Relaxed crystal structures

Ag2SiSe2S (Cmc21), relaxed in r2SCAN+rVV10:
{"group": "Cmc2_1", "cell": {"a": 11.894, "b": 7.235, "c": 6.373}, "sites": [["Ag", "8b", 0.1325, 0.1359, 0], ["Si", "4a", 0, 0.3522, 0.4794], ["Se", "8b", 0.1601, 0.2093, 0.3998], ["S", "4a", 0, 0.3742, 0.8326]]}

Au2GeSe2S (Cmc21), relaxed in r2SCAN+rVV10:
{"group": "Cmc2_1", "cell": {"a": 12.491, "b": 6.87, "c": 6.584}, "sites": [["Au", "8b", 0.1243, 0.1642, 0], ["Ge", "4a", 0, 0.331, 0.4447], ["Se", "8b", 0.1664, 0.1871, 0.3733], ["S", "4a", 0, 0.3605, 0.8073]]}
